Relaxed surfaces of SiS (Pnma)

Miller indices refer to the conventional cell with roughly a = 10.6 Å, b = 3.4 Å, c = 4.7 Å. A slab's termination, or an adsorbate's site, needn't be the most stable one. Unless it was free, the lattice is the bulk crystal's, which may come from another functional.

A (210) slab (16 S and 16 Si atoms), relaxed in r2SCAN+D4 with the first 12 atoms held:
32
Lattice="4.6277 0 0 0 12.0863 0 0 0 24.7282" pbc="T T F"
S 2.793 3.124 10.81
S 4.149 9.167 10.81
S 0.479 0.634 11.156
S 1.835 6.677 11.156
Si 0.323 5.483 12.344
Si 1.991 11.526 12.344
Si 4.304 2.522 12.384
Si 2.637 8.566 12.384
S 2.793 1.328 13.572
S 4.149 7.371 13.572
S 1.835 4.881 13.918
S 0.479 10.924 13.918
Si 3.317 1.035 7.634
Si 3.625 7.079 7.634
S 2.765 5.098 8.005
S 4.177 11.141 8.005
S 0.375 2.544 8.35
S 1.938 8.587 8.35
Si 4.196 4.425 9.504
Si 2.745 10.468 9.504
Si 1.854 1.464 9.588
Si 0.46 7.507 9.588
Si 4.168 0.498 15.14
Si 2.773 6.542 15.14
Si 0.432 3.58 15.225
Si 1.882 9.623 15.225
S 4.252 5.461 16.379
S 2.689 11.505 16.379
S 1.863 2.907 16.723
S 0.451 8.951 16.723
Si 1.003 0.926 17.094
Si 1.311 6.97 17.094

A (110) slab (16 S and 16 Si atoms), relaxed in r2SCAN+D4:
32
Lattice="4.6277 0 0 0 10.6542 0 0 0 25.6659" pbc="T T F"
S 2.584 8.022 6.781
Si 1.045 9.472 7.444
Si 3.178 4.048 7.469
S 0.241 5.695 7.771
S 4.1 2.235 8.296
Si 4.026 7.742 8.344
Si 1.772 5.024 9.251
S 1.946 10.295 9.4
Si 2.705 1.926 9.945
S 2.668 6.964 10.013
Si 0.387 9.584 10.831
S 0.435 4.568 10.96
S 4.207 1.02 11.525
Si 4.252 6.716 11.697
Si 1.945 3.686 12.457
S 1.879 9.37 12.558
S 2.748 5.825 13.108
Si 2.682 0.855 13.209
Si 0.375 8.479 13.969
S 0.421 3.52 14.141
S 4.192 10.627 14.706
Si 4.24 5.611 14.834
Si 1.923 2.615 15.721
S 1.96 8.231 15.653
S 2.682 4.9 16.265
Si 2.855 10.17 16.415
Si 0.601 7.453 17.322
S 0.528 2.306 17.37
S 4.387 9.499 17.895
Si 1.45 0.492 18.197
Si 3.583 5.723 18.222
S 2.043 7.173 18.885
